Relaxed surfaces of VW2ReO12 (P-1)

Miller indices refer to the conventional cell with roughly a = 7.3 Å, b = 7.8 Å, c = 7.4 Å, alpha = 89.2°, beta = 90.6°, gamma = 90.6°. A slab's termination, or an adsorbate's site, needn't be the most stable one. Unless it was free, the lattice is the bulk crystal's, which may come from another functional.

A (010) slab (48 O, 4 Re, 4 V and 8 W atoms), relaxed in r2SCAN with the first 28 atoms held:
64
Lattice="7.2086 0 0 -0.1418 7.6248 0 0 0 29.8859" pbc="T T F"
O 7.11 2.305 12.747
O 4.954 3.939 12.672
W 5.245 2.205 12.756
O 3.396 6.09 12.784
W 5.269 6.066 12.816
O 1.42 0.009 12.878
O 5.624 0.155 13.221
W 1.633 1.724 13.283
O 3.506 1.7 13.315
W 1.657 5.584 13.343
O 1.948 3.851 13.427
O 7 5.485 13.352
O 5.526 2.316 14.851
O 4.923 5.556 14.918
O 1.363 1.71 15.008
O 1.856 6.075 15.035
O 5.013 0.172 16.393
Re 5.23 1.866 16.523
O 3.43 2.289 16.511
O 6.998 6.074 16.541
O 1.369 3.974 16.626
V 5.097 5.552 16.563
O 6.948 1.881 17.039
V 1.64 2.402 17.017
O 5.369 3.981 16.954
O 3.307 5.666 17.069
Re 1.507 6.089 17.057
O 1.866 0.158 17.187
O 5.127 5.348 7.207
O 5.463 2.078 7.261
O 0.057 5.737 8.69
V 5.221 5.451 8.762
Re 5.354 1.72 8.902
O 5.184 7.6 8.888
O 3.456 1.889 8.989
O 3.234 5.752 9.01
O 1.658 3.818 9.153
O 7.12 1.894 9.326
O 5.271 3.857 9.29
V 1.795 2.249 9.625
Re 1.567 5.938 9.575
O 1.698 0.031 9.709
O 5.08 1.77 11.046
O 5.526 6.063 11.095
O 1.987 2.303 11.242
O 1.368 5.437 11.216
O 5.392 6.317 18.527
O 4.856 1.852 18.567
O 1.798 2.377 18.655
O 1.239 5.687 18.738
W 5.082 2.312 20.225
O 5.017 4.09 20.179
W 5.159 6.204 20.227
O 1.511 0.17 20.585
O 6.881 2.255 20.63
O 3.358 5.994 20.58
O 5.309 0.295 20.722
O 1.61 3.968 20.956
O 6.777 5.794 21.025
W 1.524 1.935 21.051
O 3.47 2.073 21.075
W 1.508 5.776 21.065
O 1.332 1.819 22.718
O 1.684 6.024 22.723

A (11-1) slab (72 O, 6 Re, 6 V and 12 W atoms), relaxed in r2SCAN with the first 39 atoms held:
96
Lattice="10.5053 0 0 -5.6651 9.2005 0 0 0 27.6737" pbc="T T F"
O 2.317 1.235 11.624
O 4.819 5.841 11.681
O -0.501 5.856 11.653
O 7.71 1.23 11.795
O 1.133 3.738 11.898
O -1.765 8.237 11.925
O 6.466 3.658 12.111
O 3.697 8.247 12.061
W 3.735 0.708 12.496
Re 0.89 5.725 12.717
Re 9.396 0.6 12.783
W 6.551 5.617 13.003
O 3.82 2.668 13.388
O 0.924 7.278 13.439
O -1.352 2.587 13.601
O -4.12 7.289 13.574
O 2.576 5.095 13.704
O 0.282 0.469 13.846
O 5.467 0.485 13.819
O -2.536 5.091 13.875
O 0.053 4.834 14.03
O 8.135 0.232 14.083
O 5.26 4.879 14.141
O 2.893 0.303 14.154
W 3.649 3.971 14.559
V -1.29 3.648 14.853
V 0.851 9.003 14.901
W -4.087 8.68 15.195
O 2.334 3.148 15.6
O 4.807 7.772 15.613
O 7.597 3.218 15.671
O -0.491 7.816 15.724
O -0.24 2.965 15.935
O 4.945 2.981 15.907
O 2.098 7.56 15.879
O -3.014 7.556 16.049
O 6.579 0.863 16.153
O 3.681 5.361 16.18
O 1.406 0.782 16.366
O -1.185 3.389 7.135
O 3.827 3.58 7.245
O -4.498 8.388 7.184
O 1.04 8.171 7.315
O 6.9 4.533 7.662
O 9.403 0.349 8.127
W -2.087 4.159 8.36
Re -5.207 9.035 8.575
Re 3.909 4.004 8.871
W 1.156 8.64 8.947
O -1.471 5.841 8.953
O 1.293 1.259 9.14
O 3.789 5.748 9.082
O 6.59 1.207 9.191
O -2.903 8.114 9.441
O 5.349 3.444 9.635
O 2.599 3.317 9.749
O -0.058 3.526 9.66
O 2.559 7.926 9.773
O 7.94 3.176 9.882
O 5.06 7.822 9.879
O -0.217 7.914 9.89
W -1.897 7.051 10.31
V 0.895 2.69 10.633
V 3.74 6.74 10.791
W 6.634 2.341 10.946
O 5.029 1.431 11.314
O -3.12 6.057 11.266
O -0.313 1.461 11.403
O 2.239 6.068 11.363
O -1.317 5.369 16.246
W 3.494 7.08 16.791
Re 6.353 2.72 17.136
Re -1.138 6.877 17.092
W 1.335 2.679 17.209
O 3.694 8.867 17.607
O 6.099 4.436 17.783
O -1.41 8.62 17.948
O 7.802 2.42 18.004
O 1 4.254 18.037
O 0.294 6.627 17.976
O 2.789 2.261 18.116
O 5.29 1.828 18.231
O 5.394 7.217 18.25
O 0.218 1.767 18.381
O -2.376 6.345 18.437
O 2.864 6.61 18.516
V 6.47 5.88 18.754
V 3.759 0.74 18.914
W -5.453 9.111 18.869
O 2.028 0.077 19.184
W 1.757 5.401 19.396
O 2.822 4.328 20.18
O 6.314 5.592 20.283
O 4.305 0.659 20.375
O 4.313 9.009 20.379
O 0.74 6.02 20.613

A (11-1) slab (72 O, 6 Re, 6 V and 12 W atoms), relaxed in r2SCAN with the first 37 atoms held:
96
Lattice="10.5053 0 0 -5.6651 9.2005 0 0 0 27.5592" pbc="T T F"
O 2.317 1.235 11.624
O 4.819 5.841 11.681
O -0.501 5.856 11.653
O 7.71 1.23 11.795
O 1.133 3.738 11.898
O -1.765 8.237 11.925
O 6.466 3.658 12.111
O 3.697 8.247 12.061
W 3.735 0.708 12.496
Re 0.89 5.725 12.717
Re 9.396 0.6 12.783
W 6.551 5.617 13.003
O 3.82 2.668 13.388
O 0.924 7.278 13.439
O -1.352 2.587 13.601
O -4.12 7.289 13.574
O 2.576 5.095 13.704
O 0.282 0.469 13.846
O 5.467 0.485 13.819
O -2.536 5.091 13.875
O 0.053 4.834 14.03
O 8.135 0.232 14.083
O 5.26 4.879 14.141
O 2.893 0.303 14.154
W 3.649 3.971 14.559
V -1.29 3.648 14.853
V 0.851 9.003 14.901
W -4.087 8.68 15.195
O 2.334 3.148 15.6
O 4.807 7.772 15.613
O 7.597 3.218 15.671
O -0.491 7.816 15.724
O -0.24 2.965 15.935
O 4.945 2.981 15.907
O 2.098 7.56 15.879
O -3.014 7.556 16.049
O 3.681 5.361 16.18
O -4.415 8.185 7.149
O -1.165 3.137 7.194
O 3.804 3.864 7.181
O 1.02 8.152 7.355
O 7.138 4.634 7.671
O 4.013 1.374 8.168
W -1.925 4.077 8.397
Re 3.916 3.007 8.631
Re -4.25 8.551 8.783
O 0.965 0.983 9.037
O -1.325 5.845 9.007
W 1.278 8.563 8.985
O 6.797 1.125 9.203
O 3.676 5.329 9.4
O -2.593 8.171 9.38
O 5.402 3.323 9.548
O 2.842 7.929 9.55
O 2.464 3.04 9.647
O -0.08 3.564 9.659
O 5.264 7.517 9.729
O 7.955 3.204 9.907
O -0.018 7.853 10.077
W -1.611 6.875 10.472
V 0.88 2.71 10.645
V 3.715 6.423 10.562
W 6.628 2.351 10.939
O -3.045 6.071 11.235
O 5.032 1.398 11.306
O -0.301 1.495 11.405
O 2.092 6.092 11.376
O 6.636 0.872 16.12
O -1.507 5.433 16.099
O 1.352 0.772 16.329
W 3.541 7.032 16.784
Re 6.384 2.771 17.042
Re -1.376 6.92 17.022
W 1.506 2.71 17.351
O 3.471 8.999 17.559
O 6.083 4.357 17.825
O 5.195 7.038 17.945
O 7.925 2.469 17.979
O 1.632 4.343 18.033
O -0.164 5.99 18.044
O 2.81 1.949 18.117
O -0.965 8.4 18.092
O 5.514 1.709 18.178
O 0.048 2.136 18.381
O -2.639 6.508 18.353
O 2.864 6.584 18.528
V 6.236 5.948 18.705
W 9.111 0.975 18.865
W 1.268 6.02 19.245
V 5.717 0.156 19.343
O 7.382 0.747 19.62
O 0.688 7.612 19.856
O 9.905 0.271 20.192
O 5.962 5.815 20.249
O 4.817 0.593 20.535
O 1.288 5.06 20.643

A (13-1) slab (120 O, 10 Re, 10 V and 20 W atoms), relaxed in r2SCAN with the first 60 atoms held:
160
Lattice="10.396 0 0 -4.2954 17.7478 0 0 0 26.0937" pbc="T T F"
O 1.193 1.227 11.1
O 6.394 1.2 11.146
W 5.779 8.913 11.054
O -1.019 10.018 11.197
O 4.225 9.994 11.168
V 3.233 17.473 11.273
V 2.868 0.274 11.518
O 7.119 7.729 11.594
O 1.875 7.754 11.623
O -0.294 16.548 11.645
W 0.322 8.835 11.737
O 4.907 16.521 11.691
O -0.213 3.236 11.827
O 4.95 3.276 12.011
O -2.379 12.104 11.955
O 2.776 12.139 12.038
W 3.13 6.508 12.238
O 4.533 7.593 12.18
O 2.265 16.489 12.161
Re 0.619 15.096 12.333
O -0.752 7.608 12.4
O -2.92 16.56 12.386
O 1.356 5.345 12.619
O -0.771 14.141 12.634
Re 6.086 15.605 12.686
O 6.468 5.36 12.839
W 7.87 6.446 12.782
O 4.441 14.212 12.858
O 8.224 0.815 12.982
O 6.051 9.678 13.009
O 2.983 0.849 13.065
O 0.817 9.718 13.193
W 0.283 4.119 13.283
O 1.798 14.18 13.329
O 3.881 5.224 13.426
O 9.125 5.199 13.397
O -3.397 14.153 13.375
V -2.263 12.679 13.502
V 3.473 13.228 13.747
O 1.624 2.935 13.822
O 6.775 2.96 13.852
O -0.588 11.727 13.92
O 4.606 11.754 13.874
W 5.222 4.041 13.966
O 0.392 16.189 14.056
O 2.521 7.31 14.183
O 5.554 16.229 14.24
O 7.676 7.344 14.266
O 9.433 2.799 14.409
O 7.165 11.695 14.39
W 8.03 1.713 14.467
O 4.149 2.814 14.629
Re 5.519 10.302 14.562
O 1.98 11.766 14.614
O 6.256 0.551 14.848
O 4.129 9.347 14.863
Re 0.59 10.811 14.915
W 2.374 1.651 15.01
O 0.972 0.566 15.068
O -1.055 9.418 15.087
O 4.769 6.958 6.786
O 3.685 16.574 6.772
O -1.873 16.969 7.034
O 0.819 7.369 7.258
O 7.209 8.03 7.388
O 0.199 12.605 7.372
O 2.731 4.997 7.807
O 1.652 14.917 7.806
Re 5.93 7.112 7.993
O -1.396 5.896 8.168
O 6.756 15 8.245
W 3.22 15.715 8.152
O 6.533 5.533 8.446
W -2.151 16.035 8.429
O 4.386 14.382 8.477
O 0.29 1.162 8.568
Re 0.028 6.822 8.64
O -1.486 10.416 8.559
O -0.779 14.875 8.676
O 5.867 1.868 8.835
W 0.59 13.498 8.752
O 3.604 10.737 8.874
O 7.24 12.464 9.223
O 9.249 3.481 9.309
V 2.617 4.514 9.306
O 2.04 12.663 9.393
O 4.142 3.589 9.478
O 5.261 7.954 9.463
W 5.889 13.634 9.526
O 1.44 3.296 9.563
V 8.07 4.675 9.559
O 1.045 5.794 9.57
O 3.096 16.845 9.578
O -0.303 8.141 9.72
O -2.187 17.052 9.872
Re 0.02 1.976 10.023
W -1.823 11.213 10.011
O -0.553 12.524 9.971
O 6.791 3.791 10.26
O 6.839 10.094 10.306
O 4.736 12.578 10.268
Re 5.335 2.51 10.35
W 2.894 11.198 10.414
O 8.96 1.165 10.517
O 3.842 1.282 10.577
O 1.473 10.088 10.556
O 3.317 5.67 10.654
O 1.111 14.63 10.701
O 8.526 5.651 10.801
O 6.404 14.601 10.888
O -1.524 13.703 15.175
O 0.6 4.928 15.252
O 3.654 13.701 15.335
O 5.748 4.883 15.424
O 6.69 9.371 15.544
O 3.538 0.412 15.579
O 1.4 9.395 15.588
O 8.8 0.397 15.666
W 0.934 17.16 15.706
V 2.797 7.938 15.894
O 2.323 15.781 15.987
O 4.337 6.869 16.053
V 8.297 8.602 16.125
O -2.94 15.976 16.177
O 7.488 2.502 16.296
O 5.311 11.328 16.316
W 5.908 17.179 16.291
O 2.141 2.575 16.543
O -0.863 7.082 16.488
O 0.027 11.45 16.596
W -1.79 14.648 16.596
O -0.333 15.618 16.624
Re 0.181 5.694 16.742
O 1.634 6.826 16.719
O 6.901 7.036 16.855
O 4.911 15.749 16.947
O 9.134 4.64 17.131
O 3.242 8.902 17.119
Re 5.477 6.12 17.237
O 7.028 13.573 17.239
W 3.253 14.894 17.254
O 1.103 17.709 17.331
O 3.83 4.745 17.375
O -1.928 9.34 17.505
O 1.775 13.52 17.486
V 7.73 3.539 17.606
O 0.227 0.255 17.705
W 5.715 12.407 17.679
V 2.575 3.792 17.899
O 6.361 4.631 17.974
W 0.383 12.566 18.015
O 1.058 4.838 18.12
O 4.267 13.396 18.125
O -1.05 13.662 18.191
O 2.784 15.713 18.649
O 4.948 6.84 18.661
O 8.138 2.725 18.89
O 6.194 11.495 19.027
O 2.949 3.085 19.247
O 0.699 11.761 19.469

A (011) slab (72 O, 6 Re, 6 V and 12 W atoms), relaxed in r2SCAN:
96
Lattice="7.2086 0 0 0.023 10.5649 0 0 0 31.4886" pbc="T T F"
O 5.368 5.478 7.219
O 1.893 0.838 7.843
O 5.619 8.074 7.778
O 5.677 1.577 7.885
Re 5.564 6.551 8.498
O 3.543 6.701 8.724
O 0.188 6.291 8.752
V 1.941 6.582 9.448
W 1.874 1.151 9.507
W 5.492 1.311 9.547
O 3.68 1.728 9.701
O 0.104 0.778 9.883
O 5.235 5.25 10.067
O 5.111 10.098 10.115
O 1.492 2.948 10.155
O 1.665 7.975 10.257
O 5.709 7.637 10.449
O 5.895 2.776 10.576
O 2.147 5.465 10.636
O 2.362 10.301 10.588
V 5.318 8.902 11.387
W 5.419 4.374 11.593
O 3.662 3.632 11.7
O 0.089 9.496 11.687
W 1.794 3.747 11.793
O 3.69 8.627 11.83
O 0.072 4.535 11.859
Re 1.773 9.156 12.013
O 5.168 0.345 12.707
O 5.082 5.624 12.841
O 1.53 2.389 12.865
O 1.537 7.644 12.907
O 5.671 2.933 13.223
O 5.772 8.18 13.221
O 2.07 10.266 13.288
O 2.167 5.001 13.363
Re 5.392 1.415 14.028
O 7.109 1.043 14.407
O 3.589 1.698 14.35
O 7.185 6.157 14.417
W 5.452 6.927 14.421
W 1.84 6.32 14.52
O 3.579 7.066 14.467
V 1.804 1.427 14.775
O 5.061 10.488 15.433
O 5.096 5.128 15.549
O 1.535 2.814 15.608
O 1.411 8.068 15.569
O 1.971 0.256 15.939
O 5.532 2.57 15.881
O 5.679 7.881 15.919
O 2.029 5.46 16.055
V 5.263 3.956 16.713
O 3.511 8.883 17.022
W 5.25 9.628 16.969
O 3.478 3.686 17.138
O 7.166 4.341 17.082
W 1.638 9.022 17.068
O 7.113 9.792 17.071
Re 1.675 3.969 17.461
O 4.9 0.383 18.126
O 5.02 5.683 18.2
O 1.396 2.451 18.266
O 1.318 7.768 18.268
O 5.537 2.994 18.623
O 5.553 8.305 18.581
O 2.008 10.325 18.648
O 1.899 5.039 18.782
Re 5.317 6.793 19.476
O 6.995 0.849 19.63
W 5.272 1.637 19.696
O 3.4 7.322 19.659
O 3.405 1.751 19.789
O 7.001 6.453 19.801
W 1.647 1.01 19.895
V 1.772 7.046 20.102
O 1.172 2.608 20.913
O 4.728 5.647 20.9
O 4.943 10.484 20.853
O 1.381 8.311 21.04
O 5.425 7.974 21.232
O 5.574 2.436 21.334
O 1.832 0.134 21.421
O 1.979 5.851 21.374
O 6.963 4.606 21.605
O 3.387 3.656 21.788
W 1.575 4.073 21.941
W 5.193 4.233 21.981
V 5.149 9.367 22.04
O 6.902 9.658 22.737
O 3.547 9.248 22.765
Re 1.526 9.397 22.99
O 1.39 3.807 23.604
O 5.174 4.546 23.646
O 1.47 7.875 23.711
O 1.722 10.471 24.27

A (120) slab (96 O, 8 Re, 8 V and 16 W atoms), relaxed in r2SCAN with the first 50 atoms held:
128
Lattice="7.6261 0 0 0.4361 16.3841 0 0 0 27.5191" pbc="T T F"
O 6.244 8.61 11.344
O 2.179 0.429 11.36
V 2.338 4.873 11.513
W 1.961 13.158 11.474
W 5.821 13.1 11.57
O 7.715 4.787 11.749
O 4.082 12.908 11.764
O 2.191 3.052 11.88
O 6.294 11.289 11.871
O 5.569 3.361 12.349
O 1.902 11.507 12.357
O 0.045 1.625 12.479
O 4.114 9.888 12.465
Re 1.735 1.463 12.708
V 5.422 1.539 12.715
W 2.376 9.696 12.658
W 6.235 9.639 12.755
O 5.581 5.983 12.868
O 1.952 14.186 12.885
O 2.33 5.469 13.056
O 3.846 1.502 13.173
O 0.319 9.605 13.227
O 6.307 13.687 13.171
O 2.44 8.031 13.502
O 6.345 16.213 13.567
O 1.717 0.171 13.952
O 5.622 8.353 14.017
O 1.755 2.697 14.348
O 7.743 6.779 14.292
O 4.216 14.882 14.346
O 5.732 10.915 14.463
O 6.11 2.198 14.635
O 2.481 10.401 14.651
W 1.827 6.745 14.764
V 2.64 14.845 14.804
Re 6.328 14.921 14.811
W 5.687 6.688 14.861
O 8.017 14.759 15.04
O 3.948 6.496 15.055
O 6.16 4.877 15.162
O 2.493 13.023 15.17
O 1.768 5.095 15.648
O 5.871 13.333 15.64
O 3.98 3.476 15.756
O 0.347 11.597 15.77
W 2.242 3.284 15.949
W 6.101 3.227 16.046
V 5.725 11.511 16.006
O 1.818 7.774 16.176
O 5.883 15.955 16.159
O 6.33 11.752 6.69
O 1.308 3.62 6.89
O 6.402 3.806 7.029
O 3.756 11.574 7.483
O 2.195 15.431 7.657
O 5.467 7.163 7.879
O 0.834 11.71 8.005
O 6.305 14.89 8.033
O 3.847 3.354 8.111
O 2.232 6.716 8.111
Re 5.431 11.374 8.056
O 5.997 1.257 8.258
W 5.644 3.021 8.319
W 2.019 3.23 8.375
O 2.232 9.381 8.493
V 2.22 11.131 8.5
O 5.698 9.743 8.577
O 1.581 1.547 8.853
O 7.756 7.95 9.227
W 2.467 16.014 9.221
O 4.257 16.359 9.167
V 5.555 7.749 9.335
W 6.286 15.959 9.341
Re 1.843 7.74 9.395
O 5.71 12.427 9.409
O 1.515 4.359 9.619
O 0.427 16.064 9.729
O 3.955 7.933 9.803
O 6.205 3.676 9.854
O 2.582 11.808 9.976
O 2.551 14.419 10.158
O 5.995 6.182 10.264
O 1.87 6.585 10.749
O 5.773 14.748 10.688
O 3.921 4.854 11.02
O 7.873 13.188 10.992
O 1.902 9.126 11.058
O 5.443 1.009 11.156
Re 6.024 4.927 11.553
Re 2.038 11.457 15.966
O 2.62 15.376 16.363
O 0.189 3.196 16.527
O 6.16 7.258 16.461
O 4.141 11.531 16.5
O 2.289 1.636 16.831
O 6.193 9.8 16.77
O 2.067 10.203 17.255
O 5.512 1.965 17.361
O 5.48 4.576 17.544
O 4.107 8.451 17.716
O 1.857 12.708 17.665
O 0.009 0.32 17.791
O 6.547 12.025 17.9
O 2.352 3.957 18.11
Re 6.219 8.644 18.124
W 1.776 0.426 18.179
V 2.508 8.635 18.184
W 5.596 0.37 18.298
O 0.306 8.434 18.292
O 3.805 0.025 18.352
O 6.481 14.837 18.666
O 2.364 6.641 18.943
V 5.842 5.253 19.019
O 5.83 7.003 19.026
W 6.044 13.154 19.144
W 2.418 13.363 19.2
O 2.066 15.127 19.261
O 5.83 9.668 19.408
O 4.215 13.03 19.408
O 1.757 1.494 19.486
O 7.228 4.674 19.514
Re 2.631 5.01 19.464
O 2.595 9.221 19.64
O 5.867 0.954 19.862
O 4.306 4.81 20.036
O 1.66 12.578 20.49
O 6.754 12.764 20.629
O 1.732 4.632 20.829
